Relaxed surfaces of Nb2FeB2 (P4/mbm)

Miller indices refer to the conventional cell with roughly a = 5.9 Å, c = 3.3 Å. A slab's termination, or an adsorbate's site, needn't be the most stable one. Unless it was free, the lattice is the bulk crystal's, which may come from another functional.

A (201) slab (20 B, 10 Fe and 20 Nb atoms), relaxed in r2SCAN:
50
Lattice="5.9138 0 0 0 8.8145 0 0 0 24.4932" pbc="T T F"
B 3.658 4.126 7.479
B 5.212 8.533 7.478
Nb 4.059 1.771 7.649
Nb 4.811 6.178 7.649
Fe 5.864 3.7 7.947
Fe 3.006 8.107 7.947
B 2.273 3.278 8.096
B 0.684 7.686 8.095
Nb 1.025 1.231 8.182
Nb 1.931 5.638 8.182
B 5.262 2.091 9.61
B 3.609 6.498 9.61
Nb 4.013 4.127 9.791
Nb 4.857 8.535 9.791
Fe 2.968 1.646 10.03
Fe 5.902 6.054 10.03
Nb 1.076 3.592 10.335
Nb 1.881 7.999 10.335
B 0.649 1.241 10.503
B 2.308 5.648 10.503
B 3.589 0.092 11.78
B 5.282 4.5 11.78
Nb 4.85 2.139 11.956
Nb 4.021 6.546 11.956
Fe 2.957 4.075 12.247
Fe 0 8.482 12.247
Nb 1.893 1.603 12.537
Nb 1.064 6.01 12.537
B 0.632 3.65 12.714
B 2.325 8.057 12.714
B 3.606 2.501 13.99
B 5.265 6.908 13.99
Nb 4.033 0.15 14.158
Nb 4.838 4.557 14.158
Fe 0.012 2.096 14.463
Fe 2.945 6.503 14.463
Nb 1.901 4.022 14.702
Nb 1.056 8.429 14.702
B 2.305 1.651 14.883
B 0.652 6.058 14.883
Nb 3.982 2.511 16.311
Nb 4.888 6.919 16.311
B 5.23 0.464 16.398
B 3.641 4.871 16.397
Fe 2.907 0.043 16.546
Fe 0.05 4.45 16.546
Nb 1.103 1.971 16.845
Nb 1.855 6.378 16.845
B 2.256 4.023 17.015
B 0.702 8.43 17.015

A (110) slab (12 B, 6 Fe and 12 Nb atoms), relaxed in r2SCAN with the first 10 atoms held:
30
Lattice="3.2681 0 0 0 8.3633 0 0 0 26.7085" pbc="T T F"
Nb 0 2.091 11.572
Fe 1.634 0 12.147
Fe 1.634 4.182 12.147
Nb 0 6.272 12.722
B 1.634 2.091 13.339
Nb 0 0.575 14.238
Nb 0 3.606 14.238
B 1.634 5.374 14.238
B 1.634 7.171 14.238
B 1.634 2.091 15.137
Nb 0 6.272 7.47
Fe 1.634 4.269 8.051
Fe 1.634 8.276 8.051
Nb 0 2.091 8.543
B 1.634 6.272 9.165
B 1.634 1.207 10.033
B 1.634 2.975 10.033
Nb 0 4.755 10.066
Nb 0 7.79 10.066
B 1.634 6.272 10.971
Nb 0 6.273 15.743
Fe 1.634 4.211 16.304
Fe 1.634 8.334 16.304
Nb 0 2.091 16.962
B 1.634 6.273 17.448
B 1.634 1.129 18.22
B 1.634 3.053 18.22
Nb 0 4.763 18.471
Nb 0 7.783 18.471
B 1.634 6.273 19.154

A (211) slab (24 B, 12 Fe and 24 Nb atoms, net moment 0.7 μB), relaxed in r2SCAN with the first 20 atoms held:
60
Lattice="6.7567 0 0 3.5953 8.228 0 0 0 26.4598" pbc="T T F"
B 4.942 0.615 11.509
Nb 4.533 2.983 11.502
B 5.949 6.637 11.653
Nb 3.665 7.371 11.785
Fe 6.974 1.852 11.874
Nb 7.121 4.562 11.964
B 4.837 5.296 12.095
Nb 2.657 0.722 12.247
B 2.249 3.09 12.239
Fe 7.981 6.961 12.902
B 3.361 2.604 13.565
Nb 2.952 4.972 13.558
B 0.773 0.398 13.709
Nb 5.245 1.131 13.84
Fe 5.393 3.841 13.93
Nb 5.54 6.551 14.02
B 3.256 7.285 14.151
Nb 7.833 2.711 14.303
B 7.425 5.079 14.295
Fe 2.805 0.722 14.958
B 5.008 4.996 7.484
Nb 4.458 7.252 7.486
B 2.363 2.657 7.679
Nb 6.823 3.44 7.759
Fe 6.931 6.114 7.849
Nb 3.52 0.629 7.92
B 1.324 1.311 8.003
Nb 2.662 4.936 8.147
B 8.961 7.266 8.132
Fe 4.364 3.039 8.71
Nb 6.109 0.993 9.357
B 3.345 6.843 9.461
B 7.533 4.637 9.618
Nb 5.24 5.392 9.765
Fe 5.402 8.079 9.793
Nb 1.941 2.565 9.955
B 6.414 3.302 10.036
B 3.831 1.102 10.174
Nb 7.839 6.96 10.194
Fe 2.806 4.963 10.832
B 8.535 4.587 15.63
Nb 8.124 6.958 15.617
B 5.944 2.384 15.78
Nb 3.668 3.125 15.866
Nb 0.369 0.306 16.043
Fe 3.811 5.84 16.003
B 4.826 1.046 16.182
Nb 6.244 4.694 16.366
B 5.855 7.065 16.351
Fe 1.229 2.688 17.18
Nb 2.934 0.73 17.662
B 6.999 6.605 17.731
Nb 8.887 5.075 17.883
B 4.35 4.339 17.95
Fe 9.013 7.797 17.965
Nb 5.52 2.22 18.077
B 3.268 3.003 18.145
B 0.616 0.726 18.316
Nb 4.714 6.693 18.33
Fe 6.408 4.688 18.836

A (100) slab (16 B, 8 Fe and 16 Nb atoms, net moment 0.8 μB), relaxed in r2SCAN:
40
Lattice="6.7567 0 0 3.5953 5.7208 0 0 0 26.6075" pbc="T T F"
Fe 4.328 4.259 7.511
B 2.276 3.125 8.267
B 3.815 0.241 8.398
Nb 1.676 0.906 8.468
Nb 6.835 3.798 8.468
Nb 4.243 2.321 9.228
Nb 9.399 5.218 9.228
B 6.569 1.763 9.729
B 4.975 4.616 9.731
Fe 1.801 2.862 10.387
Fe 6.945 5.705 10.44
B 5.409 1.122 10.971
B 3.814 3.975 10.955
Nb 0.919 0.511 11.421
Nb 6.098 3.367 11.421
Nb 3.528 1.949 12.229
Nb 8.703 4.811 12.229
B 7.995 2.551 12.661
B 6.411 5.41 12.661
Fe 5.966 1.43 13.311
Fe 4.386 4.291 13.296
B 3.941 0.311 13.946
B 2.357 3.169 13.947
Nb 1.649 0.91 14.379
Nb 6.823 3.772 14.379
Nb 4.254 2.354 15.187
Nb 9.433 5.21 15.187
B 4.943 4.598 15.636
B 6.538 1.746 15.652
Fe 3.407 0.016 16.168
Fe 8.551 2.858 16.22
B 5.377 1.105 16.877
B 3.783 3.958 16.878
Nb 0.953 0.502 17.38
Nb 6.109 3.4 17.38
Nb 3.517 1.923 18.14
Nb 8.676 4.815 18.14
B 6.537 5.48 18.209
B 8.076 2.596 18.341
Fe 6.024 1.462 19.096

A (301) slab (28 B, 14 Fe and 28 Nb atoms, net moment 0.7 μB), relaxed in r2SCAN with the first 25 atoms held:
70
Lattice="5.9138 0 0 0 11.4498 0 0 0 26.5222" pbc="T T F"
B 2.321 6.668 11.237
Fe 2.957 2.67 11.536
Nb 1.072 4.623 11.463
Nb 4.842 0.718 11.61
B 3.592 10.123 11.836
B 0.636 2.342 12.081
Nb 1.885 0.297 12.307
Fe 0 9.795 12.38
Nb 4.028 7.842 12.454
B 5.278 5.797 12.68
B 2.321 9.466 12.925
Fe 2.957 5.469 13.224
Nb 1.072 7.422 13.151
Nb 4.842 3.516 13.298
B 3.592 1.472 13.524
B 0.636 5.141 13.769
Nb 1.885 3.096 13.995
Fe 0 1.143 14.068
Nb 4.028 10.64 14.142
B 5.278 8.596 14.368
B 2.321 0.815 14.613
Nb 1.072 10.22 14.839
Fe 2.957 8.267 14.912
Nb 4.842 6.315 14.986
B 3.592 4.27 15.212
Nb 4.063 10.929 7.534
B 5.192 8.919 7.725
B 2.452 0.884 8.098
Nb 1.032 10.553 8.138
Nb 4.819 6.651 8.309
Fe 3.007 8.639 8.267
B 3.674 4.598 8.549
B 0.688 8.219 8.523
Nb 1.939 6.205 8.952
Nb 3.99 2.291 9.067
Fe 5.865 4.278 9.094
B 5.248 0.201 9.347
B 2.293 3.904 9.382
Nb 1.062 1.841 9.717
Fe 2.982 11.263 9.912
Nb 4.873 9.365 9.992
B 3.611 7.334 10.173
B 0.643 11.012 10.386
Nb 1.882 8.945 10.611
Fe 5.912 6.974 10.67
Nb 4.016 5.044 10.81
B 5.253 2.996 11
B 0.655 7.946 15.455
Nb 1.888 5.897 15.645
Nb 4.033 1.993 15.84
Fe 0.005 3.96 15.779
B 5.278 11.392 16.057
B 2.306 3.606 16.276
Nb 1.055 1.569 16.472
Fe 2.941 11.101 16.568
Nb 4.828 9.096 16.679
B 3.626 7.031 17.065
B 0.651 10.726 17.111
Fe 0.067 6.72 17.402
Nb 1.921 8.666 17.417
Nb 3.983 4.738 17.492
B 5.242 2.74 17.93
B 2.264 6.336 17.903
Nb 1.102 4.301 18.14
Fe 2.916 2.342 18.207
Nb 4.876 0.426 18.325
B 3.537 10.018 18.442
B 0.733 2.026 18.727
Nb 1.845 11.422 18.949
Fe 5.794 9.505 18.992

A (221) slab (28 B, 14 Fe and 28 Nb atoms), relaxed in r2SCAN with the first 25 atoms held:
70
Lattice="8.3633 0 0 4.1817 7.7594 0 0 0 26.7474" pbc="T T F"
B 5.374 0.749 11.308
B 7.171 0.749 11.308
Fe 4.182 4.629 11.308
Fe 8.363 4.629 11.308
Nb 10.454 6.315 11.704
B 2.091 0.265 12.066
Nb 3.606 2.126 12.189
Nb 8.939 2.126 12.189
B 10.454 3.986 12.312
Nb 6.272 5.695 12.674
B 5.374 3.502 13.07
B 7.171 3.502 13.07
Fe 4.182 7.382 13.07
Fe 8.363 7.382 13.07
Nb 6.272 1.309 13.466
B 2.091 3.018 13.827
Nb 3.606 4.878 13.95
Nb 8.939 4.878 13.95
B 10.454 6.739 14.074
Nb 2.091 0.689 14.435
Fe 4.182 2.375 14.831
Fe 8.363 2.375 14.831
B 5.374 6.255 14.831
B 7.171 6.255 14.831
Nb 6.272 4.062 15.227
Nb 10.454 5.143 7.516
B 2.937 3.047 7.921
B 9.608 3.047 7.921
Fe 4.188 6.855 7.93
Fe 8.357 6.855 7.93
Nb 2.091 0.859 8.261
B 6.272 2.563 8.678
Nb 4.745 4.362 8.669
Nb 7.799 4.362 8.669
B 6.272 6.225 8.761
Nb 6.272 0.219 9.177
Fe 4.199 1.857 9.404
Fe 8.346 1.857 9.404
B 9.559 5.746 9.576
B 11.349 5.746 9.576
Nb 2.091 3.563 10.028
B 6.272 5.267 10.295
Nb 4.761 7.121 10.432
Nb 7.783 7.121 10.432
B 2.091 1.226 10.543
Nb 6.272 2.952 10.941
B 10.454 5.775 15.591
Nb 8.952 7.64 15.721
Nb 11.957 7.64 15.721
B 6.273 1.741 15.881
Nb 2.091 3.455 16.182
B 1.193 1.265 16.58
B 2.989 1.265 16.58
Fe 4.181 5.136 16.587
Fe 8.364 5.136 16.587
Nb 6.272 6.824 16.935
B 6.273 0.741 17.431
B 6.272 4.529 17.499
Nb 4.755 2.635 17.555
Nb 7.79 2.635 17.555
Nb 10.454 6.172 17.932
Fe 0.076 0.081 18.286
Fe 4.105 0.081 18.286
B 2.977 4.058 18.304
B 9.568 4.058 18.304
Nb 2.091 1.746 18.663
B 6.272 3.656 18.992
Nb 4.812 5.32 19.132
Nb 7.733 5.32 19.132
B 6.272 7.189 19.239

A (310) slab (24 B, 12 Fe and 24 Nb atoms, net moment 2.4 μB), relaxed in r2SCAN:
60
Lattice="3.2681 0 0 0 18.701 0 0 0 25.1966" pbc="T T F"
Nb 0 10.921 7.579
Nb 0 7.875 7.695
B 1.634 16.74 7.743
Fe 1.634 3.68 8.006
B 1.634 6.311 7.98
Fe 1.634 12.992 7.991
Nb 0 18.332 8.109
B 1.634 1.359 8.173
Nb 0 15.245 8.307
B 1.634 9.429 8.505
B 1.634 11.061 9.249
Nb 0 5.377 9.328
Nb 0 2.271 9.533
B 1.634 0.496 9.685
Fe 1.634 7.515 9.825
B 1.634 14.452 9.899
Fe 1.634 16.836 9.851
Nb 0 12.664 10.034
Nb 0 9.611 10.234
B 1.634 3.869 10.341
B 1.634 5.487 11.119
Nb 0 18.442 11.249
Nb 0 15.371 11.394
B 1.634 13.622 11.53
Fe 1.634 1.87 11.684
Fe 1.634 11.23 11.666
B 1.634 8.815 11.799
Nb 0 7.06 11.924
Nb 0 4.007 12.079
B 1.634 16.953 12.187
B 1.634 18.579 13.009
Nb 0 12.824 13.118
Nb 0 9.771 13.273
B 1.634 8.016 13.398
Fe 1.634 5.601 13.531
Fe 1.634 14.961 13.513
B 1.634 3.209 13.666
Nb 0 1.46 13.803
Nb 0 17.089 13.948
B 1.634 11.344 14.078
B 1.634 12.962 14.856
Nb 0 7.22 14.962
Nb 0 4.167 15.162
B 1.634 2.379 15.298
Fe 1.634 18.696 15.345
Fe 1.634 9.316 15.371
B 1.634 16.335 15.511
Nb 0 14.56 15.664
B 1.634 5.77 15.948
Nb 0 11.454 15.869
B 1.634 7.401 16.691
Nb 0 1.586 16.889
B 1.634 15.472 17.023
Nb 0 17.2 17.088
Fe 1.634 3.839 17.205
B 1.634 10.519 17.217
Fe 1.634 13.15 17.19
B 1.634 0.091 17.454
Nb 0 8.955 17.501
Nb 0 5.91 17.618
